Relaxed structures from a DFT study of the reaction C4H9S* + H2O → BuSH + OH* at a full inhibitor layer of butanethiol (bound by BuSH → C4H9S* + ½ H2; 6.1 per nm²) on bare Co(0001)

They can include metastable forms and reference structures, such as a clean host or a free molecule. Learned potentials proposed many of the starting structures, and made any amorphous part.

A slab (C32Co112H73OS8, net moment 201.4 μB), relaxed in r2SCAN+rVV10 with the first 56 atoms held:
226
Lattice="13.0347 0 0 -6.5174 11.2884 0 0 0 30" pbc="T T F"
Co 3.724 0.537 6
Co 10.242 0.537 6
Co -0.466 1.344 6
Co 6.052 1.344 6
Co 1.862 2.15 6
Co 8.38 2.15 6
Co 4.19 2.957 6
Co 10.707 2.957 6
Co 0 3.763 6
Co 6.517 3.763 6
Co 2.328 4.569 6
Co 8.845 4.569 6
Co -1.862 5.375 6
Co 4.655 5.375 6
Co 0.465 6.182 6
Co 6.983 6.182 6
Co -3.724 6.988 6
Co 2.793 6.988 6
Co -1.397 7.794 6
Co 5.121 7.794 6
Co 0.931 8.601 6
Co 7.448 8.601 6
Co -3.259 9.407 6
Co 3.259 9.407 6
Co -0.931 10.213 6
Co 5.586 10.213 6
Co -5.121 11.02 6
Co 1.397 11.02 6
Co 5.121 0.269 8.001
Co 11.638 0.269 8.001
Co 0.931 1.075 8.001
Co 7.448 1.075 8.001
Co 3.259 1.881 8.001
Co 9.776 1.881 8.001
Co -0.931 2.688 8.001
Co 5.586 2.688 8.001
Co 1.397 3.494 8.001
Co 7.914 3.494 8.001
Co 3.724 4.3 8.001
Co 10.242 4.3 8.001
Co -0.465 5.107 8.001
Co 6.052 5.107 8.001
Co 1.862 5.913 8.001
Co 8.38 5.913 8.001
Co -2.328 6.719 8.001
Co 4.19 6.719 8.001
Co 0 7.526 8.001
Co 6.517 7.526 8.001
Co -4.19 8.332 8.001
Co 2.328 8.332 8.001
Co -1.862 9.138 8.001
Co 4.655 9.138 8.001
Co 0.466 9.945 8.001
Co 6.983 9.945 8.001
Co -3.724 10.751 8.001
Co 2.793 10.751 8.001
Co 10.241 0.537 10.045
Co -0.455 1.338 10.022
Co 6.061 1.353 10.047
Co 1.887 2.154 10.038
Co 10.715 2.955 10.03
Co 0.015 3.78 10.022
Co 8.84 4.588 10.041
Co 5.122 7.803 10.05
Co 3.729 0.539 10.105
Co 8.406 2.168 10.067
Co 4.199 2.972 10.068
Co 6.533 3.77 10.053
Co 2.35 4.587 10.077
Co -1.86 5.388 10.073
Co 4.671 5.373 10.059
Co 0.475 6.19 10.067
Co 6.988 6.204 10.071
Co -3.717 7.008 10.058
Co 2.781 7.003 10.059
Co -1.396 7.812 10.071
Co 0.925 8.601 10.067
Co 7.455 8.622 10.117
Co -3.26 9.411 10.096
Co 3.271 9.419 10.067
Co -0.929 10.233 10.057
Co 5.627 10.2 10.098
Co -5.11 11.006 10.128
Co 1.406 11.016 10.059
Co 11.597 0.29 11.944
Co 7.468 1.084 11.93
Co -0.916 2.692 11.918
Co 1.392 3.493 11.938
Co 10.226 4.285 11.937
Co 4.176 6.723 11.945
Co 5.187 0.292 12.032
Co 0.9 1.175 11.976
Co 3.267 1.94 12.012
Co 9.835 1.897 12.035
Co 5.587 2.682 12
Co 7.93 3.497 12.029
Co -0.428 5.044 12.003
Co 6.061 5.055 11.988
Co 8.417 5.918 12.001
Co -2.341 6.719 12.007
Co -0.038 7.481 12.043
Co 6.51 7.52 12.025
Co 2.309 8.325 11.986
Co 4.633 9.126 12.015
Co -1.792 9.205 12.021
Co 0.481 9.921 12.015
Co 2.786 10.772 12.033
Co 3.746 4.35 12.07
Co 1.883 5.928 12.057
Co -4.206 8.319 12.057
Co -3.666 10.76 12.119
Co 6.939 9.939 12.255
O 1.419 0.025 13.398
S 4.61 1.626 13.79
S -1.016 6.222 13.756
S 7.083 6.19 13.751
S 1.797 9.821 13.809
S 8.793 2.544 13.871
S -3.017 8.974 13.882
S 2.78 5.152 13.955
S 5.552 9.406 14.005
H 1.435 0.259 14.329
H 12.184 0.449 14.756
H 10.81 3.448 14.884
H 4.619 6.455 14.895
H 3.107 7.371 14.885
H 5.01 3.676 14.985
H 9.443 4.567 15.042
H 4.066 11.03 15.002
H 7.648 0.447 15.088
H 6.386 2.56 15.116
C 9.747 3.52 15.128
C 3.547 6.394 15.102
H 0.822 7.003 15.1
H -0.127 10.48 15.12
C 5.139 10.841 15.099
H -3.231 11.054 15.137
C 5.298 2.641 15.187
H 8.8 6.915 15.249
C -0.261 7.044 15.228
H -0.593 8.084 15.187
C 0.944 10.667 15.227
C 7.713 6.877 15.348
C -3.502 10.013 15.333
H 7.321 7.897 15.389
H -4.589 9.915 15.41
H 9.705 1.866 16.477
C 4.764 2.137 16.514
H 3.677 2.286 16.55
C 9.424 2.925 16.486
H 7.675 5.051 16.492
H -0.366 5.306 16.478
C 3.263 5.95 16.528
H 6.178 5.956 16.534
C 7.267 6.066 16.545
H -1.825 6.28 16.48
C -0.729 6.341 16.489
C 1.505 10.155 16.539
H 2.597 10.241 16.525
H 6.61 10.238 16.544
C 5.532 10.442 16.513
H 4.934 1.055 16.585
H 8.338 2.945 16.632
H 2.192 5.738 16.633
H 1.286 9.087 16.634
C -2.836 9.508 16.6
H -1.76 9.712 16.553
H 3.77 4.997 16.719
H -2.941 8.419 16.665
H 5.044 9.49 16.755
H 12.159 1.144 17.342
H 3.146 7.913 17.402
H -1.851 3.617 17.518
H 4.743 7.207 17.471
C 11.703 0.177 17.585
H 10.621 0.34 17.583
H 5.304 3.909 17.619
C 3.679 6.972 17.582
H 7.728 0.676 17.662
H 6.502 2.64 17.673
C 5.423 2.824 17.706
C 10.098 3.628 17.657
H 9.806 4.684 17.658
H -0.138 10.851 17.745
C 0.957 10.902 17.75
C 7.703 6.739 17.845
H 8.794 6.852 17.841
C -0.269 7.041 17.762
H 0.822 7.13 17.752
H -0.655 8.066 17.77
C -3.436 10.15 17.848
H -3.351 11.24 17.777
H 7.294 7.757 17.875
H -4.508 9.927 17.873
H 10.098 1.961 19.047
C 4.864 2.348 19.039
C 9.739 2.991 18.994
C -0.714 6.315 19.024
C 3.403 6.482 18.998
H 6.714 10.891 19.015
C 5.629 11.008 18.969
H 3.79 2.54 19.104
H 8.655 2.963 19.137
H 7.667 4.954 19.073
H -0.304 5.302 19.059
H 6.181 5.899 19.138
C 7.269 5.971 19.085
H -1.803 6.228 19.062
C -2.789 9.659 19.137
C 1.494 10.348 19.063
H 2.585 10.414 19.097
H 5.015 1.272 19.164
H 3.92 5.539 19.194
H 2.336 6.302 19.152
H -2.901 8.577 19.242
H 1.226 9.294 19.182
H -1.718 9.881 19.154
H 5.184 10.039 19.216
H 11.856 0.429 19.746
H 3.731 7.206 19.748
H 10.172 3.541 19.832
H 5.346 2.853 19.879
H -0.39 6.841 19.925
H 1.101 10.895 19.922
H 7.616 6.457 20
H -3.239 10.129 20.014

A slab (C32Co112H73OS8, net moment 201.3 μB), relaxed in r2SCAN+rVV10 with the first 56 atoms held:
226
Lattice="13.0347 0 0 -6.5174 11.2884 0 0 0 30" pbc="T T F"
Co 3.724 0.538 6
Co 10.242 0.538 6
Co -0.466 1.344 6
Co 6.052 1.344 6
Co 1.862 2.15 6
Co 8.38 2.15 6
Co 4.19 2.956 6
Co 10.707 2.956 6
Co 0 3.763 6
Co 6.517 3.763 6
Co 2.328 4.569 6
Co 8.845 4.569 6
Co -1.862 5.375 6
Co 4.655 5.375 6
Co 0.466 6.182 6
Co 6.983 6.182 6
Co -3.724 6.988 6
Co 2.793 6.988 6
Co -1.397 7.794 6
Co 5.121 7.794 6
Co 0.931 8.601 6
Co 7.448 8.601 6
Co -3.259 9.407 6
Co 3.259 9.407 6
Co -0.931 10.213 6
Co 5.586 10.213 6
Co -5.121 11.02 6
Co 1.397 11.02 6
Co 5.121 0.269 8.001
Co 11.638 0.269 8.001
Co 0.931 1.075 8.001
Co 7.448 1.075 8.001
Co 3.259 1.881 8.001
Co 9.776 1.881 8.001
Co -0.931 2.688 8.001
Co 5.586 2.688 8.001
Co 1.397 3.494 8.001
Co 7.914 3.494 8.001
Co 3.724 4.3 8.001
Co 10.242 4.3 8.001
Co -0.466 5.107 8.001
Co 6.052 5.107 8.001
Co 1.862 5.913 8.001
Co 8.38 5.913 8.001
Co -2.328 6.719 8.001
Co 4.19 6.719 8.001
Co 0 7.526 8.001
Co 6.517 7.526 8.001
Co -4.19 8.332 8.001
Co 2.328 8.332 8.001
Co -1.862 9.138 8.001
Co 4.655 9.138 8.001
Co 0.466 9.945 8.001
Co 6.983 9.945 8.001
Co -3.724 10.751 8.001
Co 2.793 10.751 8.001
Co -0.451 1.324 10.044
Co 6.061 1.351 10.047
Co 1.877 2.145 10.049
Co 10.718 2.954 10.03
Co 0.011 3.778 10.022
Co 6.538 3.772 10.047
Co 8.845 4.588 10.044
Co 3.73 0.525 10.114
Co 10.251 0.535 10.059
Co 8.409 2.165 10.066
Co 4.2 2.97 10.057
Co 2.349 4.584 10.078
Co -1.86 5.389 10.079
Co 4.67 5.369 10.059
Co 0.471 6.19 10.068
Co 6.99 6.198 10.073
Co -3.717 7.008 10.059
Co 2.777 7.002 10.057
Co -1.4 7.815 10.068
Co 5.122 7.798 10.05
Co 0.921 8.603 10.067
Co 7.456 8.606 10.073
Co -3.262 9.424 10.105
Co 3.264 9.416 10.07
Co -0.924 10.235 10.058
Co 5.602 10.202 10.064
Co -5.102 11.023 10.127
Co 1.412 11.017 10.059
Co 7.469 1.083 11.929
Co -0.906 2.674 11.919
Co 1.385 3.496 11.933
Co 10.228 4.28 11.943
Co 4.17 6.72 11.947
Co 5.186 0.299 12.038
Co 11.628 0.266 12.003
Co 0.94 1.146 12.042
Co 3.282 1.949 11.987
Co 9.852 1.884 12.033
Co 5.601 2.694 11.985
Co 7.936 3.496 12.025
Co -0.435 5.047 12.009
Co 6.063 5.061 11.986
Co 8.417 5.927 12.007
Co -2.349 6.729 12.009
Co -0.048 7.488 12.038
Co 6.501 7.515 12.021
Co -4.218 8.343 12.043
Co 2.297 8.321 11.984
Co 4.611 9.108 12.014
Co -1.807 9.223 12.015
Co 0.485 9.923 12.021
Co 6.967 9.925 12.033
Co 2.788 10.773 12.035
Co 3.745 4.346 12.073
Co 1.876 5.928 12.054
Co -3.747 10.79 12.211
O 1.65 0.471 13.674
S 4.67 1.696 13.787
S -1.018 6.247 13.754
S 7.079 6.211 13.756
S 1.815 9.827 13.814
S 8.832 2.575 13.865
S -3.059 9.088 13.86
S 5.677 9.72 13.863
S 2.82 5.213 13.952
H 2.222 1.134 14.09
H 12.355 0.66 14.82
H 10.699 0.002 14.946
H 10.841 3.479 14.893
H 4.654 6.533 14.88
H 3.131 7.437 14.879
H 5.069 3.725 15.009
H 9.475 4.602 15.037
H 7.652 0.467 15.071
H 6.434 2.598 15.142
C 9.777 3.554 15.128
C 3.584 6.464 15.094
H 0.827 7.044 15.078
H -0.115 10.491 15.119
C 5.245 11.065 15.066
C 5.346 2.687 15.206
C -0.255 7.062 15.225
H 8.732 7.075 15.243
H -0.605 8.097 15.2
C 0.955 10.686 15.221
H -3.07 11.084 15.216
C 7.65 6.964 15.346
H 7.195 7.959 15.383
H -4.526 10.107 15.433
C -3.438 10.07 15.376
C 5.573 10.521 16.449
H 9.718 1.901 16.48
C 4.796 2.175 16.523
H 3.709 2.324 16.549
C 9.444 2.962 16.486
H 7.723 5.13 16.471
H -0.304 5.31 16.455
C 3.311 6.017 16.522
C 7.267 6.123 16.545
H -1.781 6.256 16.496
C -0.687 6.337 16.485
C 1.523 10.191 16.536
H 2.614 10.296 16.52
H 6.646 10.3 16.497
H 4.966 1.093 16.592
H 8.357 2.99 16.628
H 2.243 5.796 16.631
H 6.185 5.958 16.554
H -2.976 8.379 16.641
H 1.321 9.12 16.636
C -2.81 9.461 16.615
H -1.724 9.606 16.582
H 5.057 9.562 16.586
H 3.826 5.067 16.708
H 12.192 1.145 17.442
H 3.187 7.979 17.399
H -1.829 3.652 17.515
H 4.787 7.28 17.465
C 11.719 0.167 17.591
H 10.639 0.344 17.571
H 5.32 3.942 17.645
C 3.724 7.04 17.576
H 7.718 0.71 17.655
H 6.522 2.677 17.701
C 5.443 2.857 17.726
C 10.12 3.661 17.658
H 9.825 4.716 17.666
H 0.872 7.144 17.729
H -0.134 10.867 17.734
C 0.96 10.933 17.743
C 7.697 6.798 17.846
H 8.785 6.938 17.833
C -0.216 7.032 17.758
H -0.623 8.047 17.786
H -3.266 11.184 17.827
H 7.264 7.805 17.888
H -4.456 9.903 17.913
C -3.378 10.096 17.883
C 5.597 10.881 18.945
H 10.131 1.987 19.039
C 9.767 3.015 18.992
H -0.191 5.277 19.034
C -0.622 6.282 19.019
C 3.451 6.546 18.992
H 6.68 10.756 19.016
C 4.873 2.369 19.05
H 3.798 2.557 19.107
H 8.684 2.982 19.139
H 7.716 5.002 19.058
H 6.21 5.913 19.149
C 7.296 6.01 19.084
H -1.708 6.172 19.076
H 2.384 6.369 19.148
H 5.141 9.898 19.096
C 1.498 10.387 19.059
H 2.588 10.463 19.098
H 5.027 1.293 19.17
H 3.964 5.6 19.182
H -2.848 8.489 19.241
H 1.239 9.331 19.179
C -2.731 9.573 19.158
H -1.659 9.788 19.177
H 3.783 7.265 19.743
H 11.8 0.237 19.769
H 10.201 3.562 19.832
H 5.346 2.87 19.898
H -0.292 6.803 19.92
H 1.095 10.931 19.916
H 7.643 6.495 19.998
H -3.175 10.026 20.046
